Relaxed structures: amorphous Zr oxynitride with 8% N

A learned potential made each cell by melting and quenching, and DFT then relaxed it at 0 K.

A cell of the glass, with its volume free (N6O61Zr35), relaxed in r2SCAN+rVV10:
102
Lattice="10.9283 0 0 0 10.9283 0 0 0 10.9283" pbc="T T T"
Zr 5.007 0.957 0.065
O 6.308 4.553 0.073
Zr 9.517 10.767 0.151
Zr 10.77 5.056 0.332
O 0.529 0.726 0.447
O 4.602 8.253 0.358
O 8.826 4.377 0.512
O 3.796 5.584 0.517
O 2.014 9.159 0.531
O 3.86 2.928 0.694
O 6.231 10.221 0.812
O 6.533 1.964 1.1
O 1.498 4.098 1.146
O 9.686 8.714 1.1
Zr 8.345 7.207 1.328
Zr 0.664 8.096 1.675
Zr 7.264 3.786 1.795
Zr 2.239 10.899 1.815
O 10.303 6.322 1.945
O 8.722 0.026 2.057
N 4.332 0.227 2.135
Zr 3.433 4.291 2.083
Zr 4.992 9.03 2.169
O 6.894 8.039 2.402
O 7.831 5.645 2.646
O 1.876 1.743 2.727
O 0.56 9.906 2.709
Zr 6.682 0.795 2.757
O 5.449 4.395 2.88
O 1.679 6.922 2.972
O 3.049 9.362 3.245
O 7.676 2.568 3.347
O 4.508 7.135 3.362
O 0.22 4.037 3.689
Zr 9.709 10.129 3.687
Zr 6.347 6.367 3.812
Zr 10.894 5.94 3.967
O 9.965 7.986 4.043
O 5.686 9.881 3.99
O 3.199 3.869 4.14
O 5.27 1.59 4.163
O 7.831 0.139 4.366
O 10.445 0.997 4.424
Zr 1.09 2.41 4.4
Zr 3.911 0.008 4.495
Zr 2.943 7.566 4.576
Zr 5.097 3.437 4.953
O 9.337 5.641 5.298
N 6.996 7.703 5.337
O 2.468 1.179 5.417
O 1.388 6.413 5.409
N 6.219 5.132 5.533
Zr 8.73 1.43 5.726
O 3.372 9.173 5.736
Zr 6.784 9.801 5.742
O 9.048 9.645 5.811
Zr 8.941 7.547 5.941
O 6.986 2.669 6.201
O 9.654 3.145 6.338
O 3.841 6.536 6.257
O 5.032 10.916 6.389
Zr 8.066 4.449 6.512
O 1.494 3.471 6.578
O 4.387 2.697 6.818
O 10.216 0.828 7.147
Zr 2.174 5.394 7.077
Zr 5.825 6.693 7.095
N 7.584 0.359 7.185
Zr 2.536 1.929 7.413
O 7.898 6.265 7.527
O 6.272 8.773 7.527
Zr 5.908 1.402 7.734
O 9.635 8.203 7.738
Zr 4.042 9.439 7.714
O 0.622 6.127 7.93
O 2.612 10.857 7.869
Zr 9.2 10.222 8.038
Zr 10.129 2.507 8.418
O 8.498 3.845 8.505
O 5.903 5.162 8.538
O 4.679 7.752 8.836
O 1.047 1.506 8.921
O 3.206 5.616 8.881
O 2.165 8.496 8.853
Zr 0.028 7.606 9.123
O 2.985 3.04 9.154
N 5.101 10.671 9.172
O 5.579 2.387 9.481
O 9.206 1.233 9.622
N 10.678 9.699 9.579
Zr 1.602 10.43 9.64
Zr 7.709 5.308 9.693
O 0.202 3.664 9.842
O 8.057 9.833 9.781
Zr 4.577 4.248 9.859
Zr 6.204 9.021 9.937
O 9.602 6.379 10.089
Zr 3.199 7.211 10.258
O 7.206 7.188 10.585
Zr 1.758 2.503 10.72
O 2.917 0.699 10.825
O 1.114 6.798 10.865

A cell of the glass, with its volume free (N4O60Zr33), relaxed in r2SCAN+rVV10:
97
Lattice="10.8088 0 0 0 10.8088 0 0 0 10.8088" pbc="T T T"
O 0.672 9.564 0.202
O 3.224 4.707 0.318
Zr 6.179 5.839 0.347
O 2.486 7.26 0.386
O 8.01 10.365 0.482
O 3.298 10.33 0.602
Zr 4.203 8.519 0.832
N 5.928 3.888 0.948
O 10.301 1.115 1.059
Zr 6.176 0.466 1.186
Zr 3.99 3.008 1.219
O 9.766 7.986 1.311
O 9.639 3.87 1.562
O 7.848 5.791 1.575
O 2.167 1.897 1.712
Zr 7.803 8.397 1.657
O 4.871 6.744 1.817
Zr 10.554 10.07 1.885
Zr 2.768 5.921 2.011
Zr 7.595 3.613 2.101
Zr 10.271 5.977 2.091
O 5.874 9.448 2.079
O 1.116 4.66 2.185
O 4.709 1.314 2.307
Zr 0.385 2.65 2.309
O 7.395 1.542 2.509
O 1.072 7.204 2.606
Zr 3.004 0.166 2.667
O 3.671 4.096 2.863
O 3.521 8.869 2.883
O 8.775 9.77 2.971
O 7.154 7.7 3.427
N 1.125 10.143 3.412
O 10.072 1.39 3.764
O 9.642 5.863 3.908
O 2.975 6.313 4.043
Zr 8.305 0.506 4.126
O 1.249 2.945 4.139
O 7.503 4.098 4.06
Zr 5.249 8.304 4.149
Zr 1.837 8.213 4.237
O 2.997 0.861 4.55
Zr 2.673 4.384 4.687
Zr 8.017 6.492 4.804
Zr 1.107 1.093 5.062
O 6.062 9.796 5.157
O 5.777 6.632 5.283
O 6.941 1.542 5.43
O 3.552 8.542 5.402
O 1.197 5.168 5.775
Zr 7.838 3.289 5.899
O 8.592 10.562 5.973
O 4.054 4.11 6.129
O 1.072 8.364 6.135
N 8.937 7.614 6.24
O 9.719 2.939 6.258
O 7.76 5.285 6.44
O 0.412 0 6.599
Zr 6.512 0.07 6.843
N 1.712 2.275 6.869
Zr 5.51 5.472 6.939
Zr 0.448 4.002 7.105
Zr 9.778 9.337 7.082
Zr 2.797 8.435 7.282
O 6.44 3.535 7.378
O 3.907 6.669 7.562
Zr 3.458 2.965 7.811
O 4.879 1.379 7.87
Zr 8.638 6.515 7.927
O 4.806 9.547 7.881
O 7.579 9.499 8.005
O 6.602 6.742 8.14
O 9.961 5.016 8.309
Zr 0.983 0.946 8.387
O 2.068 4.431 8.455
O 2.33 10.133 8.46
O 7.503 1.347 8.625
O 1.755 7.37 8.767
O 9.829 7.963 8.796
O 10.105 10.622 8.824
O 4.731 4.412 8.928
Zr 6.195 8.493 9.009
O 10.462 2.472 9.322
Zr 3.998 0.175 9.369
O 2.672 1.771 9.389
Zr 6.454 2.997 9.367
Zr 3.103 5.91 9.408
O 7.657 4.85 9.635
Zr 8.979 0.874 10.067
Zr 9.537 4.143 10.143
O 4.77 7.175 10.058
Zr 0.412 7.784 10.277
O 5.463 9.837 10.401
O 5.19 1.663 10.536
O 7.191 7.7 10.678
O 8.074 2.623 10.781
O 10.59 5.818 10.768

A cell of the glass, with its volume free (N6O61Zr35), relaxed in r2SCAN+rVV10:
102
Lattice="10.9245 0 0 0 10.9245 0 0 0 10.9245" pbc="T T T"
O 7.727 0.835 0.26
O 6.551 3.412 0.444
O 9.176 5.185 0.42
N 7.198 7.955 0.462
O 4.903 10.332 0.825
Zr 3.16 0.544 1.044
O 10.736 0.581 1.109
O 1.514 7.325 1.209
O 9.384 2.587 1.267
O 9.826 7.538 1.448
Zr 0.1 9.434 1.386
Zr 10.899 5.726 1.558
Zr 7.996 4.117 1.667
O 4.418 4.721 1.674
O 1.428 4.31 1.756
O 4.237 7.801 1.942
O 2.21 9.917 1.871
O 9.011 9.793 1.977
O 2.367 2.029 2.084
Zr 8.598 0.824 2.271
Zr 0.329 2.526 2.285
Zr 7.967 7.912 2.394
O 7.174 5.86 2.483
O 7.329 2.565 2.86
Zr 5.196 6.26 2.948
O 9.858 4.293 3.021
Zr 4.786 9.683 2.993
Zr 3.023 3.905 3.071
Zr 2.241 7.696 3.118
O 4.867 0.798 3.294
O 0.543 6.435 3.395
N 6.324 8.521 3.532
O 10.139 1.452 3.602
O 3.161 5.875 3.646
O 0.73 8.955 3.795
N 7.763 0.34 4.145
O 4.916 3.793 4.108
O 1.384 3.151 4.171
O 8.991 8.354 4.188
Zr 6.257 1.845 4.342
N 3.553 8.878 4.425
O 5.487 6.377 4.907
Zr 10.576 7.341 4.963
Zr 9.775 4.153 5.145
O 8.806 5.933 5.15
Zr 7.533 9.447 5.116
O 2.649 0.82 5.548
Zr 9.391 0.926 5.498
O 8.059 2.675 5.661
Zr 1.832 9.743 5.666
O 0.328 5.332 5.788
O 1.56 7.63 5.821
O 10.91 10.534 5.878
Zr 4.92 4.737 5.968
Zr 4.791 8.185 6.029
N 5.77 10.366 6.1
O 10.6 2.479 6.18
Zr 1.648 2.585 6.189
O 2.971 4.144 6.208
O 5.476 2.477 6.304
O 6.85 7.998 6.634
N 8.498 10.401 6.703
Zr 4.366 0.791 6.786
Zr 1.95 5.899 6.926
O 3.968 6.455 6.876
O 9.827 7.763 6.882
Zr 8.207 6.443 7.042
O 3.513 9.573 7.001
O 6.612 4.985 7.079
O 9.138 4.457 7.289
Zr 7.45 3.167 7.665
O 1.269 9.695 7.839
O 2.674 1.795 7.862
Zr 10.128 9.696 7.873
Zr 6.826 10.102 8.023
O 1.051 4.001 8.095
O 7.206 1.178 8.52
O 1.732 6.935 8.547
O 10.244 0.596 8.7
O 4.804 0.353 8.753
O 5.484 8.811 8.935
Zr 2.886 9.972 8.944
O 5.801 3.348 9.002
O 8.889 6.244 8.978
O 8.398 9.071 8.971
Zr 10.202 4.541 9.224
O 8.728 3.1 9.382
Zr 2.135 2.71 9.561
O 2.937 4.539 9.943
O 2.2 0.554 10.21
Zr 6.058 1.638 10.193
Zr 9.599 1.452 10.296
Zr 2.372 6.608 10.346
O 3.078 8.59 10.285
O 0.283 2.854 10.35
O 0.465 5.753 10.431
O 4.609 6.409 10.429
Zr 8.977 7.691 10.384
O 10.62 9.042 10.389
Zr 4.864 4.407 10.629
O 4.097 2.284 10.783
Zr 5.258 8.335 10.82

A cell of the glass, with its volume free (N6O61Zr35), relaxed in r2SCAN+rVV10:
102
Lattice="10.9428 0 0 0 10.9428 0 0 0 10.9428" pbc="T T T"
O 4.344 5.164 0.353
O 2.594 10.218 0.436
O 8.97 5.346 0.513
Zr 4.503 3.107 0.601
Zr 7.21 8.855 0.563
O 10.817 9.16 0.663
O 8.524 10.464 0.746
O 2.381 3.406 0.751
Zr 10.899 6.237 0.844
Zr 4.766 7.005 1.03
O 5.247 9.007 1.304
O 1.727 7.412 1.464
Zr 4.115 10.817 1.496
N 8.72 2.731 1.593
O 6.165 0.694 1.759
Zr 7.719 4.613 1.83
O 10.587 0.38 2.006
O 3.834 1.808 2.186
O 5.86 3.627 2.185
O 6.35 6.141 2.167
O 9.908 7.173 2.36
O 0.541 5.009 2.535
Zr 9.86 9.371 2.498
Zr 1.948 3.49 2.677
O 7.779 8.847 2.726
O 3.917 6.712 2.912
Zr 9.603 1.712 3.137
O 3.413 9.916 3.293
Zr 5.911 1.927 3.418
Zr 2.431 8.094 3.373
O 0.669 9.123 3.51
O 0.684 2.401 3.693
O 3.618 3.966 3.66
O 8.546 4.827 3.656
Zr 5.287 5.38 3.768
O 7.697 1.408 4.102
Zr 10.262 5.984 4.081
N 9.435 10.312 4.468
O 1.106 6.923 4.631
O 6.097 3.663 4.746
Zr 7.578 8.829 4.719
O 4.571 1.317 4.823
O 6.489 6.875 4.754
O 9.323 7.625 4.986
O 9.642 2.479 5.093
O 5.552 9.299 5.209
O 3.266 8.054 5.352
Zr 3.795 10.405 5.416
Zr 0.037 8.868 5.482
Zr 8.066 3.93 5.576
O 4.299 5.52 5.642
Zr 3.824 3.249 5.675
O 1.983 4.405 5.729
O 10.183 4.847 5.854
O 1.757 10.081 5.91
Zr 0.494 2.993 6.028
Zr 8.962 0.644 6.082
Zr 5.125 7.418 6.189
O 2.366 1.908 6.264
Zr 2.246 6.346 6.422
O 7.509 10.295 6.494
O 7.847 2.385 6.863
O 10.75 1.242 6.963
O 7.328 5.015 6.997
O 0.619 7.424 7.135
O 10.142 9.784 7.113
O 4.926 2.996 7.327
N 4.255 10.614 7.479
Zr 1.284 0.136 7.64
O 3.73 6.972 7.682
N 6.402 7.998 7.701
O 0.284 3.462 8.036
O 9.219 6.716 7.981
Zr 6.179 10.049 8.005
Zr 6.845 3.407 8.383
O 2.007 5.232 8.39
Zr 10.722 5.425 8.454
Zr 4.178 1.487 8.604
O 6.369 1.248 8.716
Zr 10.119 8.398 8.712
Zr 7.33 6.622 8.816
O 5.78 5.213 8.892
N 2.175 1.325 8.981
O 8.713 4.285 9.02
Zr 3.85 5.659 9.265
O 0.586 9.974 9.333
O 3.719 3.464 9.539
Zr 1.65 3.131 9.679
O 8.472 8.377 9.823
O 8.89 1.337 9.91
N 0.334 7.098 9.87
O 6.411 10.084 10.086
O 3.488 7.44 10.33
O 0.164 4.573 10.405
O 6.657 3.109 10.564
Zr 9.461 3.249 10.626
O 4.654 1.199 10.664
O 6.444 7.121 10.708
Zr 1.753 8.554 10.691
Zr 7.007 1.018 10.785
O 0.214 2.053 10.822
Zr 10.397 0.175 10.917

A cell of the glass, with its volume free (N6O61Zr35), relaxed in r2SCAN+rVV10:
102
Lattice="10.7735 0 0 0 10.7735 0 0 0 10.7735" pbc="T T T"
Zr 5.51 8.431 0.019
Zr 6.69 1.136 0.141
O 2.454 2.671 0.127
O 0.091 4.076 0.408
O 9.532 9.006 0.495
Zr 4.149 4.023 0.626
O 10.345 6.566 0.868
Zr 2.565 9.581 0.869
N 8.523 1.878 1.136
O 5.889 3.052 1.113
O 0.605 0.348 1.312
N 8.353 4.694 1.415
O 5.015 5.765 1.492
O 4.047 8.302 1.482
Zr 7.058 6.272 1.684
O 1.615 8.008 1.685
O 1.942 5.378 1.807
O 6.577 8.365 1.769
O 5.965 0.373 1.857
Zr 2.01 1.972 1.928
O 3.216 0.352 2.073
Zr 10.549 4.927 2.299
Zr 10.392 8.248 2.309
O 3.493 3.247 2.422
Zr 3.296 6.719 2.542
Zr 9.735 1.001 2.6
O 0.269 2.785 2.705
Zr 7.339 3.271 2.669
O 8.444 7.232 2.878
O 9.011 9.965 3.054
Zr 4.809 0.819 3.494
O 10.746 6.638 3.646
Zr 7.165 9.058 3.606
O 6.933 5.178 3.726
O 0.578 9.263 3.729
O 8.449 2.018 3.889
O 9.367 4.409 3.895
O 5.723 2.574 4.014
O 4.224 5.38 4.026
O 2.828 1.737 4.346
O 2.804 7.535 4.406
O 5.627 8.034 4.418
O 6.507 0.037 4.487
O 0.004 0.964 4.533
Zr 3.175 3.755 4.593
N 1.367 4.522 4.72
Zr 8.702 6.256 4.763
Zr 10.612 3.01 4.917
O 3.914 10.326 4.971
O 8.514 8.361 5.098
Zr 10.149 9.714 5.232
Zr 1.232 6.524 5.369
Zr 5.748 5.032 5.483
Zr 7.414 1.604 5.682
Zr 4.208 8.376 5.755
Zr 2.407 0.593 6.054
O 10.159 5.726 6.148
O 0.237 8.12 6.238
O 7.352 6.03 6.261
N 8.744 0.139 6.433
O 6.499 3.306 6.38
N 9.293 2.906 6.48
O 3.955 4.149 6.453
O 4.872 6.587 6.627
O 1.195 2.31 6.705
O 0.703 10.48 6.764
O 2.392 7.002 7.132
O 5.842 9.054 7.334
O 3.09 9.594 7.31
O 6.345 0.885 7.456
Zr 10.138 1.346 7.554
O 3.549 1.404 7.558
Zr 10.241 4.587 7.811
Zr 1.22 8.642 7.967
Zr 7.817 9.952 7.973
Zr 6.454 6.864 8.06
Zr 3.645 5.576 8.228
O 8.137 7.921 8.189
Zr 5.699 2.886 8.257
O 5.799 4.982 8.365
Zr 4.704 10.543 8.407
N 1.509 4.604 8.513
O 10.018 9.256 8.666
Zr 2.127 2.63 8.759
O 10.142 2.92 8.968
O 0.913 1.002 9.118
O 0.431 7.008 9.103
O 8.814 0.591 9.203
O 3.967 3.615 9.181
O 9.076 5.365 9.239
O 4.798 7.318 9.188
O 7.229 2.848 9.55
O 5.082 1.392 9.687
Zr 9.322 7.482 9.843
O 6.572 9.985 9.839
O 1.405 9.377 9.986
O 4 9.76 10.16
Zr 10.459 10.57 10.228
O 3.195 5.701 10.314
O 7.189 7.006 10.44
Zr 8.909 3.53 10.526
Zr 1.201 5.634 10.462
